Relaxed structures from a DFT study of these cases:
- (cyclopentadienyl)trimethoxohafnium adsorbed on methylated amorphous SiO2 (a model of SiOCH), with 2.8 Si-CH3 and 1.4 OH per nm²
- the reaction O-H* + HfCp(OMe)3 → O-Hf(C5H5)(OMe)2* + MeOH (HfCp(OMe)3 = (cyclopentadienyl)trimethoxohafnium) on methylated amorphous SiO2 (a model of SiOCH), with 2.8 Si-CH3 and 1.4 OH per nm²
- the reaction O-H* + HfCp(OMe)3 → O-Hf(OMe)3* + CpH (HfCp(OMe)3 = (cyclopentadienyl)trimethoxohafnium) on methylated amorphous SiO2 (a model of SiOCH), with 2.8 Si-CH3 and 1.4 OH per nm²

They can include metastable forms and reference structures, such as a clean host or a free molecule. Learned potentials proposed many of the starting structures, and made any amorphous part.

A slab (C12H34HfO59Si29), relaxed in r2SCAN+rVV10 with the first 34 atoms held:
135
Lattice="12.0481 0 0 -0.1842 12.0409 0 0 0 32.5" pbc="T T F"
H 6.495 8.504 6
H 1.397 2.37 6.221
H 5.891 4.253 6.189
H 11.44 11.547 6.236
O 0.269 11.59 6.618
O 0.771 2.226 6.933
O 8.161 3.645 7.092
H 10.634 4.226 7.212
Si 6.606 3.958 7.436
Si 6.571 8.685 7.449
Si 0.771 0.764 7.654
O 7.192 10.182 7.744
H 2.94 4.14 7.884
Si 9.444 3.98 8.027
O 5.941 2.668 8.148
O 7.549 7.546 8.092
O 5.076 8.57 8.086
O 2.237 0.405 8.21
O 6.488 5.182 8.481
O 9.145 0.083 8.704
O 11.695 0.874 8.784
O 9.067 5.368 8.81
O 3.884 10.753 8.875
O 9.703 2.679 8.951
Si 7.654 6.183 8.968
Si 7.948 10.878 9
Si 3.326 0.06 9.346
Si 10.2 1.178 9.301
Si 4.285 9.267 9.312
O 8.806 9.659 9.647
O 2.968 8.441 9.835
O 6.863 11.426 10.101
O 5.329 9.28 10.562
O 2.308 11.819 10.685
Si 3.007 4.294 9.336
O 3.009 5.889 9.481
O 4.474 1.161 9.66
Si 5.369 2.512 9.677
O 4.375 3.737 9.992
O 1.787 3.606 10.163
O 7.307 6.457 10.516
Si 2.843 7.027 10.585
O 6.514 2.612 10.847
O 10.305 1.057 10.893
Si 9.196 9.487 11.218
O 1.399 6.798 11.293
O 10.663 10.048 11.509
O 11.712 3.202 11.584
O 4.119 7.044 11.599
Si 1.276 3.312 11.674
O 9.019 7.969 11.719
Si 7.087 11.472 11.712
O 9.03 3.151 11.834
Si 7.68 7.084 11.947
Si 4.967 8.407 11.923
Si 10.429 2.277 11.95
Si 2.005 0.304 12.126
O 7.934 0.837 12.092
Si 7.585 2.405 12.059
O 8.151 10.339 12.098
O 1.982 1.944 12.24
O 0.306 11.874 12.306
O 6.405 7.945 12.508
O 1.641 4.578 12.66
O 5.841 11.287 12.725
Si 1.134 6.136 12.754
Si 11.445 10.641 12.793
O 4.003 9.263 12.896
O 8.014 5.955 13.032
O 0.338 9.396 13.237
O 11.666 6.164 13.345
O 2.724 11.624 13.259
O 10.62 1.729 13.415
O 7.14 2.74 13.588
H 9.248 3.856 13.838
O 1.91 7.173 13.755
O 10.486 11.251 13.948
Si 3.359 10.306 13.969
Si 1.14 8.514 14.33
H 6.981 9.025 14.444
Si 5.984 11.218 14.383
Si 8.494 5.786 14.578
Si 10.477 0.677 14.733
H 0.344 1.981 14.733
O 9.188 4.309 14.689
H 8.234 10.236 14.667
Si 11.279 6.545 14.917
O 2.286 9.501 14.891
C 7.212 9.973 14.928
O 6.404 0.655 14.958
Si 7.482 1.869 14.971
O 9.685 6.846 14.963
O 4.527 10.784 14.953
O 8.934 1.146 15.076
H 3.273 2.023 15.113
O 0.025 7.926 15.349
O 11.924 1.413 15.35
H 6.222 5.453 15.42
H 6.766 7.117 15.634
C 7.073 6.072 15.707
H 11.441 4.247 15.787
H 0.903 5.161 16.009
H 7.135 9.837 16.008
C 3.361 1.668 16.148
C 11.86 5.216 16.054
H 4.313 1.141 16.235
H 9.763 10.014 16.267
O 10.505 11.941 16.36
O 2.304 0.815 16.47
C 7.135 2.805 16.516
H 6.178 3.325 16.47
H 7.318 5.868 16.749
H 3.377 2.543 16.812
H 7.915 3.522 16.759
C 9.691 10.907 16.89
H 8.655 11.249 16.939
H 11.584 5.441 17.087
Hf 0.562 0.469 17.213
H 7.073 2.072 17.324
O 0.652 10.645 17.598
H 1.145 8.664 17.739
H 2.52 9.786 17.669
H 10.647 2.903 17.816
H 1.214 3.498 17.892
H 10.046 10.659 17.89
C 1.508 9.644 18.064
C 11.403 2.376 18.379
C 0.732 2.685 18.414
C 11.195 1.215 19.16
C 1.378 1.713 19.218
H 1.552 9.651 19.16
H 10.248 0.719 19.314
H 2.439 1.658 19.413
C 0.397 0.808 19.683
H 0.391 11.983 20.302

A slab (C12H34HfO59Si29), relaxed in r2SCAN+rVV10 with the first 34 atoms held:
135
Lattice="12.0481 0 0 -0.1842 12.0409 0 0 0 32.5" pbc="T T F"
H 6.495 8.504 6
H 1.397 2.37 6.221
H 5.891 4.253 6.189
H 11.44 11.547 6.236
O 0.269 11.59 6.618
O 0.771 2.226 6.933
O 8.161 3.645 7.092
H 10.634 4.226 7.212
Si 6.606 3.958 7.436
Si 6.571 8.685 7.449
Si 0.771 0.764 7.654
O 7.192 10.182 7.744
H 2.94 4.14 7.884
Si 9.444 3.98 8.027
O 5.941 2.668 8.148
O 7.549 7.546 8.092
O 5.076 8.57 8.086
O 2.237 0.405 8.21
O 6.488 5.182 8.481
O 9.145 0.083 8.704
O 11.695 0.874 8.784
O 9.067 5.368 8.81
O 3.884 10.753 8.875
O 9.703 2.679 8.951
Si 7.654 6.183 8.968
Si 7.948 10.878 9
Si 3.326 0.06 9.346
Si 10.2 1.178 9.301
Si 4.285 9.267 9.312
O 8.806 9.659 9.647
O 2.968 8.441 9.835
O 6.863 11.426 10.101
O 5.329 9.28 10.562
O 2.308 11.819 10.685
Si 2.991 4.297 9.339
O 2.991 5.891 9.492
O 4.477 1.16 9.664
Si 5.364 2.518 9.671
O 4.359 3.734 9.991
O 1.765 3.617 10.165
O 7.306 6.48 10.512
Si 2.842 7.03 10.598
O 6.537 2.647 10.808
O 10.297 1.051 10.896
Si 9.219 9.498 11.21
O 1.41 6.802 11.334
O 10.703 10.035 11.463
O 11.728 3.171 11.639
O 4.134 7.042 11.595
Si 1.292 3.305 11.687
O 9.022 7.987 11.726
Si 7.094 11.475 11.712
O 9.054 3.131 11.89
Si 7.677 7.108 11.945
Si 4.97 8.411 11.923
Si 10.445 2.238 11.99
Si 7.573 2.436 12.047
Si 2.028 0.31 12.129
O 7.885 0.862 12.101
O 8.203 10.382 12.092
O 2.035 1.944 12.211
O 0.33 11.878 12.318
O 6.413 7.978 12.521
O 1.67 4.571 12.67
O 5.862 11.237 12.733
Si 1.158 6.123 12.795
Si 11.469 10.629 12.756
O 3.976 9.257 12.877
O 8.003 5.963 13.014
O 0.374 9.39 13.199
O 2.751 11.639 13.272
O 10.666 1.645 13.436
O 11.703 6.117 13.424
O 7.056 2.823 13.538
H 9.238 3.884 13.822
O 1.928 7.172 13.79
O 10.468 11.196 13.896
Si 3.37 10.299 13.964
Si 1.152 8.525 14.324
Si 5.981 11.266 14.392
H 0.154 2.944 14.602
Si 8.489 5.813 14.559
H 8.276 10.371 14.581
Si 10.329 0.597 14.707
H 1.366 1.637 14.678
O 9.195 4.34 14.674
H 7.049 9.132 14.765
O 6.25 0.75 14.89
O 8.806 1.194 14.928
Si 7.368 1.931 14.911
O 9.666 6.896 14.923
O 2.282 9.524 14.898
Si 11.259 6.586 14.958
C 7.305 10.16 15.024
O 4.554 10.731 14.953
C 0.589 2.168 15.226
O 0.013 7.977 15.336
H 6.229 5.454 15.421
O 11.626 1.246 15.648
H 6.74 7.132 15.596
C 7.069 6.095 15.69
H 1.028 2.612 16.118
H 11.203 4.42 16.141
H 7.369 10.243 16.111
H 9.832 10.719 16.105
H 3.283 0.95 16.23
H 0.755 5.19 16.248
O 9.983 11.659 16.242
C 11.725 5.367 16.259
C 7.072 2.846 16.479
H 6.091 3.322 16.487
H 7.83 3.594 16.692
H 7.322 5.921 16.736
O 1.648 0.165 17.203
C 2.99 0.55 17.207
H 11.472 5.786 17.237
H 7.082 2.103 17.282
H 3.446 11.73 17.414
Hf 11.814 0.099 17.547
H 9.947 2.688 17.709
H 3.174 1.319 17.969
H 1.389 9.357 18.021
O 11.577 10.246 17.96
H 0 8.256 18.093
C 10.521 2.115 18.423
H 0.458 3.124 18.395
C 0.375 9.23 18.419
C 11.872 2.334 18.772
H 9.086 0.53 19.044
C 10.067 0.974 19.124
H 0.428 9.232 19.515
C 0.209 1.326 19.688
C 11.139 0.487 19.91
H 1.188 1.208 20.128
H 10.932 11.653 20.542

A slab (C12H34HfO59Si29), relaxed in r2SCAN+rVV10 with the first 34 atoms held:
135
Lattice="12.0481 0 0 -0.1842 12.0409 0 0 0 32.5" pbc="T T F"
H 6.495 8.504 6
H 1.397 2.37 6.221
H 5.891 4.253 6.189
H 11.44 11.547 6.236
O 0.269 11.59 6.618
O 0.771 2.226 6.933
O 8.161 3.645 7.092
H 10.634 4.226 7.212
Si 6.606 3.958 7.436
Si 6.571 8.685 7.449
Si 0.771 0.764 7.654
O 7.192 10.182 7.744
H 2.94 4.14 7.884
Si 9.444 3.98 8.027
O 5.941 2.668 8.148
O 7.549 7.546 8.092
O 5.076 8.57 8.086
O 2.237 0.405 8.21
O 6.488 5.182 8.481
O 9.145 0.083 8.704
O 11.695 0.874 8.784
O 9.067 5.368 8.81
O 3.884 10.753 8.875
O 9.703 2.679 8.951
Si 7.654 6.183 8.968
Si 7.948 10.878 9
Si 3.326 0.06 9.346
Si 10.2 1.178 9.301
Si 4.285 9.267 9.312
O 8.806 9.659 9.647
O 2.968 8.441 9.835
O 6.863 11.426 10.101
O 5.329 9.28 10.562
O 2.308 11.819 10.685
Si 3.01 4.295 9.329
O 3.008 5.89 9.472
O 4.475 1.163 9.663
Si 5.365 2.517 9.669
O 4.377 3.743 9.991
O 1.793 3.588 10.136
O 7.305 6.462 10.516
Si 2.846 7.024 10.579
O 6.534 2.643 10.807
O 10.318 1.081 10.903
Si 9.199 9.485 11.217
O 1.399 6.797 11.281
O 11.719 3.254 11.532
O 10.674 10.024 11.505
O 4.129 7.035 11.586
Si 1.288 3.306 11.651
O 9.014 7.97 11.72
Si 7.089 11.472 11.713
Si 10.467 2.319 11.935
O 9.042 3.151 11.885
Si 4.968 8.401 11.919
O 7.923 0.855 12.047
Si 7.573 2.419 12.036
Si 7.673 7.091 11.952
Si 1.999 0.289 12.132
O 8.171 10.356 12.1
O 1.959 1.923 12.203
O 0.312 11.822 12.324
O 6.406 7.962 12.517
O 1.684 4.57 12.62
Si 1.152 6.115 12.739
O 5.859 11.28 12.747
Si 11.439 10.602 12.806
O 3.986 9.254 12.875
O 8.003 5.964 13.035
O 11.696 6.115 13.348
O 0.285 9.349 13.301
O 2.728 11.609 13.261
O 10.78 1.8 13.415
O 7.047 2.762 13.534
H 9.23 3.885 13.707
O 1.935 7.153 13.731
O 10.442 11.238 13.929
H 4.056 2.185 14.046
Si 3.349 10.279 13.961
Si 1.144 8.458 14.348
Si 5.96 11.253 14.409
Si 10.323 0.706 14.528
H 3.035 3.57 14.487
O 9.18 4.261 14.597
Si 8.511 5.752 14.569
H 7.041 9.113 14.713
H 8.265 10.378 14.74
O 8.749 0.987 14.755
O 6.218 0.733 14.942
Si 7.385 1.862 14.894
C 3.71 2.805 14.878
Si 11.311 6.447 14.935
O 2.283 9.468 14.888
O 9.72 6.783 14.965
O 4.521 10.73 14.956
C 7.256 10.126 15.057
H 4.582 3.301 15.315
H 6.251 5.403 15.44
O 0.075 7.819 15.384
H 11.454 4.118 15.749
C 7.11 6.011 15.729
H 6.804 7.059 15.694
O 3.053 2.025 15.831
O 11.05 0.95 15.925
H 0.892 5.026 16.07
C 11.849 5.088 16.051
H 11.92 0.543 16.162
H 7.216 10.134 16.15
C 7.33 2.738 16.508
H 11.788 10.231 16.46
H 6.42 3.323 16.643
H 8.195 3.377 16.658
H 7.376 5.777 16.76
O 1.003 11.828 16.762
H 5.446 0.456 17.099
H 11.519 5.287 17.074
C 0.432 10.618 17.213
H 7.343 1.961 17.277
Hf 2.451 1.165 17.423
H 1.205 9.864 17.385
H 3.681 10.401 17.577
C 4.753 0.365 17.92
H -0.131 10.773 18.139
O 1.287 2.447 18.245
C 3.724 11.303 18.17
C 4.457 1.369 18.877
H 4.924 2.341 18.943
H 11.549 3.045 19.041
H 0.821 4.229 19.144
C 0.578 3.162 19.202
C 2.914 11.616 19.292
C 3.441 0.871 19.731
H 2.154 10.981 19.723
H 0.814 2.812 20.215
H 2.984 1.407 20.549

A slab (C12H34HfO59Si29), relaxed in r2SCAN+rVV10 with the first 34 atoms held:
135
Lattice="12.0481 0 0 -0.1842 12.0409 0 0 0 32.5" pbc="T T F"
H 6.495 8.504 6
H 1.397 2.37 6.221
H 5.891 4.253 6.189
H 11.44 11.547 6.236
O 0.269 11.59 6.618
O 0.771 2.226 6.933
O 8.161 3.645 7.092
H 10.634 4.226 7.212
Si 6.606 3.958 7.436
Si 6.571 8.685 7.449
Si 0.771 0.764 7.654
O 7.192 10.182 7.744
H 2.94 4.14 7.884
Si 9.444 3.98 8.027
O 5.941 2.668 8.148
O 7.549 7.546 8.092
O 5.076 8.57 8.086
O 2.237 0.405 8.21
O 6.488 5.182 8.481
O 9.145 0.083 8.704
O 11.695 0.874 8.784
O 9.067 5.368 8.81
O 3.884 10.753 8.875
O 9.703 2.679 8.951
Si 7.654 6.183 8.968
Si 7.948 10.878 9
Si 3.326 0.06 9.346
Si 10.2 1.178 9.301
Si 4.285 9.267 9.312
O 8.806 9.659 9.647
O 2.968 8.441 9.835
O 6.863 11.426 10.101
O 5.329 9.28 10.562
O 2.308 11.819 10.685
Si 3.014 4.298 9.331
O 3.013 5.893 9.466
O 4.473 1.163 9.662
Si 5.365 2.515 9.668
O 4.382 3.745 9.99
O 1.801 3.597 10.151
O 7.313 6.463 10.519
Si 2.853 7.023 10.579
O 6.539 2.631 10.801
O 10.328 1.091 10.905
Si 9.212 9.485 11.21
O 1.41 6.787 11.288
O 11.729 3.263 11.548
O 10.692 10.029 11.476
O 4.14 7.03 11.58
Si 1.3 3.313 11.668
O 9.026 7.973 11.719
Si 7.098 11.468 11.713
Si 10.468 2.334 11.934
O 9.04 3.158 11.873
Si 4.971 8.401 11.919
Si 7.576 2.417 12.031
Si 7.682 7.097 11.953
Si 2.013 0.287 12.137
O 7.928 0.852 12.061
O 8.186 10.356 12.092
O 1.964 1.923 12.213
O 0.333 11.809 12.37
O 6.413 7.966 12.518
O 1.7 4.57 12.644
O 5.871 11.256 12.742
Si 1.168 6.118 12.753
Si 11.422 10.598 12.802
O 3.977 9.243 12.869
O 8.019 5.976 13.043
O 2.775 11.619 13.243
O 0.219 9.33 13.337
O 10.759 1.825 13.425
O 11.709 6.105 13.362
O 7.051 2.771 13.525
O 1.934 7.176 13.736
H 9.21 3.879 13.753
O 10.363 11.242 13.864
Si 3.361 10.282 13.958
Si 1.127 8.469 14.367
Si 5.971 11.248 14.405
Si 10.308 0.701 14.505
O 9.152 4.267 14.636
Si 8.511 5.771 14.582
H 8.284 10.378 14.656
O 8.756 1.036 14.818
H 7.055 9.128 14.813
O 6.205 0.736 14.913
Si 7.358 1.877 14.894
Si 11.325 6.434 14.948
O 2.262 9.501 14.867
O 4.552 10.685 14.949
H 3.627 1.529 15.045
O 9.737 6.782 14.982
C 7.3 10.163 15.061
H 1.899 1.952 15.151
H 6.234 5.486 15.432
O 0.099 7.789 15.417
C 2.764 1.583 15.713
H 11.46 4.095 15.723
C 7.107 6.069 15.73
H 6.831 7.125 15.693
O 11.186 0.837 15.841
C 11.853 5.058 16.05
H 11.616 0.001 16.149
H 0.897 5.006 16.066
H 7.334 10.26 16.15
O 2.488 0.318 16.243
H 10.241 9.658 16.278
H 2.988 2.301 16.512
C 7.191 2.778 16.483
H 6.276 3.371 16.511
H 8.041 3.418 16.702
H 7.355 5.826 16.764
O -0.043 10.592 16.771
H 4.451 8.9 16.891
H 11.518 5.236 17.075
H 3.135 7.742 17.159
C 10.826 9.922 17.163
H 7.114 2.018 17.264
C 3.656 8.607 17.584
Hf 1.645 11.201 17.62
H 11.062 8.997 17.696
O 2.766 9.658 17.784
H 10.215 10.562 17.812
H 1.323 2.215 18.34
H 4.11 8.301 18.534
H 11.296 0.611 18.802
C 1.353 1.294 18.903
C 0.257 0.447 19.148
H 3.511 1.098 19.442
C 2.509 0.696 19.471
C 0.542 11.359 19.869
C 1.931 11.525 20.084
H -0.055 10.52 20.196
H 2.583 10.825 20.583

A slab (C12H34HfO59Si29), relaxed in r2SCAN+rVV10 with the first 34 atoms held:
135
Lattice="12.0481 0 0 -0.1842 12.0409 0 0 0 32.5" pbc="T T F"
H 6.495 8.504 6
H 1.397 2.37 6.221
H 5.891 4.253 6.189
H 11.44 11.547 6.236
O 0.269 11.59 6.618
O 0.771 2.226 6.933
O 8.161 3.645 7.092
H 10.634 4.226 7.212
Si 6.606 3.958 7.436
Si 6.571 8.685 7.449
Si 0.771 0.764 7.654
O 7.192 10.182 7.744
H 2.94 4.14 7.884
Si 9.444 3.98 8.027
O 5.941 2.668 8.148
O 7.549 7.546 8.092
O 5.076 8.57 8.086
O 2.237 0.405 8.21
O 6.488 5.182 8.481
O 9.145 0.083 8.704
O 11.695 0.874 8.784
O 9.067 5.368 8.81
O 3.884 10.753 8.875
O 9.703 2.679 8.951
Si 7.654 6.183 8.968
Si 7.948 10.878 9
Si 3.326 0.06 9.346
Si 10.2 1.178 9.301
Si 4.285 9.267 9.312
O 8.806 9.659 9.647
O 2.968 8.441 9.835
O 6.863 11.426 10.101
O 5.329 9.28 10.562
O 2.308 11.819 10.685
Si 3.016 4.299 9.333
O 3.004 5.893 9.481
O 4.473 1.167 9.666
Si 5.372 2.517 9.675
O 4.386 3.748 9.992
O 1.806 3.594 10.155
O 7.297 6.465 10.514
Si 2.844 7.028 10.59
O 6.535 2.643 10.825
O 10.34 1.083 10.901
Si 9.2 9.474 11.213
O 1.411 6.794 11.315
O 10.685 10.007 11.469
O 11.735 3.249 11.557
O 4.131 7.041 11.593
Si 1.302 3.314 11.669
O 9.012 7.96 11.718
Si 7.104 11.475 11.715
Si 10.478 2.315 11.94
O 9.063 3.157 11.872
Si 4.968 8.41 11.922
O 7.965 0.853 12.008
Si 7.6 2.411 12.036
Si 7.659 7.095 11.951
Si 2.001 0.295 12.124
O 8.178 10.35 12.098
O 1.98 1.931 12.225
O 0.309 11.84 12.305
O 6.407 7.984 12.517
O 1.68 4.569 12.654
Si 1.164 6.12 12.78
Si 11.465 10.584 12.758
O 5.884 11.318 12.766
O 3.993 9.263 12.882
O 7.936 5.965 13.045
H 4.277 3.709 13.228
O 0.357 9.352 13.213
O 2.732 11.611 13.243
O 10.779 1.78 13.424
O 11.712 6.117 13.395
H 5.623 4.823 13.518
O 7.127 2.724 13.553
H 9.226 3.97 13.708
O 1.948 7.164 13.768
C 4.651 4.496 13.894
H 3.962 5.345 13.854
O 10.461 11.189 13.888
Si 3.36 10.294 13.962
Si 1.157 8.493 14.333
Si 5.97 11.282 14.435
Si 10.324 0.642 14.493
O 9.208 4.354 14.595
Si 8.495 5.827 14.575
O 8.75 0.86 14.73
H 3.36 1.48 14.65
H 8.247 10.309 14.705
O 9.677 6.928 14.849
H 6.96 9.109 14.759
Si 7.439 1.83 14.92
Si 11.253 6.56 14.936
O 2.279 9.509 14.89
O 6.219 0.756 14.995
H 1.208 3.054 15.014
O 4.522 10.761 14.955
C 7.241 10.118 15.067
O 4.778 4.017 15.21
O 0.039 7.926 15.35
C 2.871 1.679 15.589
H 6.335 5.447 15.704
C 1.744 2.518 15.785
C 7.2 6.095 15.841
H 6.868 7.135 15.801
O 11.066 0.856 15.907
H 11.995 1.113 15.948
H 11.255 4.313 15.934
C 11.652 5.291 16.199
H 7.246 10.152 16.16
H 0.685 5.23 16.344
H 3.361 7.352 16.423
C 7.589 2.703 16.52
H 8.594 3.101 16.646
H 6.861 3.498 16.653
Hf 3.68 3.732 16.782
H 7.607 5.921 16.84
C 3.3 1.216 16.85
H 4.152 0.576 17.022
O 2.813 5.443 16.96
C 1.477 2.564 17.183
H 11.213 5.592 17.155
C 2.846 6.817 17.228
H 7.414 1.952 17.296
H 1.829 7.215 17.308
H 0.689 3.129 17.657
C 2.439 1.763 17.834
O 4.958 3.673 18.215
H 3.372 7.017 18.166
H 2.511 1.603 18.9
H 6.638 3.291 19.323
C 5.552 3.163 19.369
H 5.338 2.094 19.484
H 5.181 3.687 20.255

A slab (C12H34HfO59Si29), relaxed in r2SCAN+rVV10 with the first 34 atoms held:
135
Lattice="12.0481 0 0 -0.1842 12.0409 0 0 0 32.5" pbc="T T F"
H 6.495 8.504 6
H 1.397 2.37 6.221
H 5.891 4.253 6.189
H 11.44 11.547 6.236
O 0.269 11.59 6.618
O 0.771 2.226 6.933
O 8.161 3.645 7.092
H 10.634 4.226 7.212
Si 6.606 3.958 7.436
Si 6.571 8.685 7.449
Si 0.771 0.764 7.654
O 7.192 10.182 7.744
H 2.94 4.14 7.884
Si 9.444 3.98 8.027
O 5.941 2.668 8.148
O 7.549 7.546 8.092
O 5.076 8.57 8.086
O 2.237 0.405 8.21
O 6.488 5.182 8.481
O 9.145 0.083 8.704
O 11.695 0.874 8.784
O 9.067 5.368 8.81
O 3.884 10.753 8.875
O 9.703 2.679 8.951
Si 7.654 6.183 8.968
Si 7.948 10.878 9
Si 3.326 0.06 9.346
Si 10.2 1.178 9.301
Si 4.285 9.267 9.312
O 8.806 9.659 9.647
O 2.968 8.441 9.835
O 6.863 11.426 10.101
O 5.329 9.28 10.562
O 2.308 11.819 10.685
Si 2.993 4.295 9.338
O 2.994 5.89 9.486
O 4.478 1.16 9.665
Si 5.366 2.518 9.671
O 4.361 3.734 9.992
O 1.77 3.613 10.166
O 7.305 6.477 10.513
Si 2.843 7.028 10.593
O 6.544 2.654 10.801
O 10.299 1.052 10.898
Si 9.212 9.497 11.212
O 1.41 6.796 11.326
O 10.697 10.031 11.459
O 11.728 3.174 11.631
O 4.133 7.04 11.592
Si 1.292 3.303 11.687
O 9.019 7.985 11.727
Si 7.091 11.476 11.712
O 9.062 3.125 11.91
Si 7.676 7.104 11.946
Si 4.971 8.408 11.921
Si 10.457 2.233 11.997
Si 7.574 2.437 12.044
Si 2.021 0.308 12.126
O 7.885 0.864 12.086
O 8.194 10.378 12.097
O 2.025 1.94 12.218
O 0.326 11.867 12.305
O 6.411 7.975 12.522
O 1.672 4.568 12.668
O 5.857 11.25 12.736
Si 1.159 6.119 12.787
Si 11.47 10.618 12.752
O 3.98 9.255 12.877
O 8 5.963 13.017
O 0.378 9.375 13.18
O 2.74 11.634 13.27
O 10.71 1.644 13.445
O 11.704 6.122 13.413
O 7.039 2.821 13.53
H 9.255 3.892 13.768
O 1.935 7.166 13.78
O 10.478 11.183 13.895
Si 3.364 10.296 13.957
Si 1.152 8.514 14.308
Si 5.96 11.283 14.395
O 9.215 4.322 14.634
Si 8.503 5.792 14.556
Si 10.327 0.577 14.687
H 0.195 2.877 14.694
H 7.004 9.133 14.719
H 8.262 10.345 14.66
O 8.78 1.136 14.832
H 1.385 1.559 14.833
O 6.231 0.763 14.903
Si 7.37 1.926 14.894
O 9.675 6.878 14.929
O 2.274 9.522 14.888
Si 11.269 6.572 14.955
C 7.26 10.146 15.035
O 4.533 10.746 14.953
C 0.582 2.094 15.342
O 0.021 7.971 15.332
H 6.237 5.446 15.419
O 11.586 1.183 15.697
C 7.094 6.058 15.705
H 6.788 7.105 15.656
H 7.245 10.157 16.13
H 11.207 4.429 16.211
H 0.785 5.136 16.166
C 11.766 5.361 16.247
O 9.887 11.67 16.241
H 0.956 2.539 16.263
H 9.014 11.293 16.364
H 1.758 11.764 16.443
C 7.191 2.817 16.491
H 6.259 3.378 16.554
H 8.027 3.481 16.693
H 7.353 5.835 16.74
H 11.612 5.822 17.226
H 0.232 9.683 17.162
H 7.168 2.049 17.27
C 1.292 11.629 17.407
Hf 11.194 0.51 17.807
C 0.498 10.521 17.79
O 11.127 2.42 18.147
C 1.555 0.476 18.504
H 2.078 1.42 18.522
H 10.275 4.204 18.686
O 9.696 0.098 18.955
C 10.698 3.303 19.142
C 0.085 10.727 19.124
H 8.259 10.604 19.509
C 0.617 11.964 19.567
H 11.5 10.068 19.699
H 9.929 2.842 19.775
H 11.536 3.61 19.781
C 8.825 11.438 19.941
H 8.299 0.056 20.452
H 0.652 0.369 20.54
H 9.511 11.03 20.694

A slab (C11H30HfO58Si29), relaxed in r2SCAN+rVV10 with the first 34 atoms held:
129
Lattice="12.0481 0 0 -0.1842 12.0409 0 0 0 32.5" pbc="T T F"
H 6.495 8.504 6
H 1.397 2.37 6.221
H 5.891 4.253 6.189
H 11.44 11.547 6.236
O 0.269 11.59 6.618
O 0.771 2.226 6.933
O 8.161 3.645 7.092
H 10.634 4.226 7.212
Si 6.606 3.958 7.436
Si 6.571 8.685 7.449
Si 0.771 0.764 7.654
O 7.192 10.182 7.744
H 2.94 4.14 7.884
Si 9.444 3.98 8.027
O 5.941 2.668 8.148
O 7.549 7.546 8.092
O 5.076 8.57 8.086
O 2.237 0.405 8.21
O 6.488 5.182 8.481
O 9.145 0.083 8.704
O 11.695 0.874 8.784
O 9.067 5.368 8.81
O 3.884 10.753 8.875
O 9.703 2.679 8.951
Si 7.654 6.183 8.968
Si 7.948 10.878 9
Si 3.326 0.06 9.346
Si 10.2 1.178 9.301
Si 4.285 9.267 9.312
O 8.806 9.659 9.647
O 2.968 8.441 9.835
O 6.863 11.426 10.101
O 5.329 9.28 10.562
O 2.308 11.819 10.685
Si 3.017 4.298 9.33
O 3.024 5.894 9.465
O 4.475 1.162 9.662
Si 5.368 2.513 9.671
O 4.382 3.741 9.992
O 1.798 3.608 10.151
O 7.307 6.463 10.516
Si 2.854 7.022 10.576
O 6.535 2.627 10.813
O 10.321 1.082 10.904
Si 9.206 9.481 11.21
O 1.407 6.789 11.275
O 11.723 3.251 11.54
O 10.685 10.03 11.465
O 4.135 7.033 11.586
Si 1.292 3.314 11.664
O 9.024 7.967 11.719
Si 7.094 11.464 11.715
Si 10.466 2.322 11.936
O 9.04 3.151 11.877
Si 4.972 8.401 11.918
Si 7.578 2.409 12.04
Si 7.679 7.091 11.95
Si 2.007 0.297 12.134
O 7.931 0.844 12.064
O 8.175 10.346 12.095
O 1.973 1.933 12.21
O 0.316 11.839 12.335
O 6.412 7.961 12.517
O 1.669 4.576 12.645
Si 1.143 6.125 12.736
O 5.866 11.264 12.748
Si 11.429 10.612 12.776
O 3.986 9.252 12.869
O 8.008 5.959 13.03
O 11.675 6.149 13.323
O 0.275 9.36 13.271
O 2.745 11.621 13.257
O 10.76 1.812 13.425
O 7.07 2.752 13.544
O 1.917 7.165 13.732
H 9.222 3.871 13.757
O 10.382 11.233 13.858
Si 3.356 10.284 13.954
Si 1.13 8.483 14.331
Si 5.965 11.24 14.412
Si 10.335 0.686 14.517
O 9.172 4.273 14.634
Si 8.499 5.763 14.571
H 2.781 3.274 14.71
H 7.057 9.105 14.704
H 8.275 10.373 14.722
O 8.779 1.002 14.837
O 6.228 0.72 14.938
Si 7.388 1.853 14.909
Si 11.296 6.492 14.908
O 2.272 9.485 14.864
O 9.704 6.801 14.964
C 7.271 10.118 15.05
O 4.528 10.715 14.955
H 3.918 1.961 15.09
H 6.231 5.427 15.416
O 0.051 7.862 15.368
C 3.117 2.588 15.493
H 11.471 4.165 15.691
C 7.085 6.037 15.713
H 6.783 7.085 15.663
O 11.219 0.812 15.829
O 2.056 1.791 15.931
H 0.921 5.077 15.959
C 11.877 5.129 15.999
H 7.242 10.121 16.142
H 3.523 3.18 16.324
C 7.235 2.762 16.497
H 6.305 3.329 16.545
H 8.07 3.43 16.687
H 7.334 5.812 16.75
Hf 0.746 0.927 17.015
H 11.593 5.318 17.036
O 1.177 11.168 17.2
H 7.2 2.007 17.287
H 2.754 9.893 17.499
H 1.143 9.155 17.576
C 1.723 10.048 17.828
H 10.754 3.138 17.932
H 1.297 3.802 18.186
C 11.515 2.558 18.431
C 0.831 2.904 18.562
H 1.716 10.17 18.919
C 11.327 1.288 19.03
H 10.398 0.739 19.07
C 1.488 1.846 19.237
C 0.526 0.854 19.534
H 2.542 1.801 19.472
H 0.532 11.953 20.026
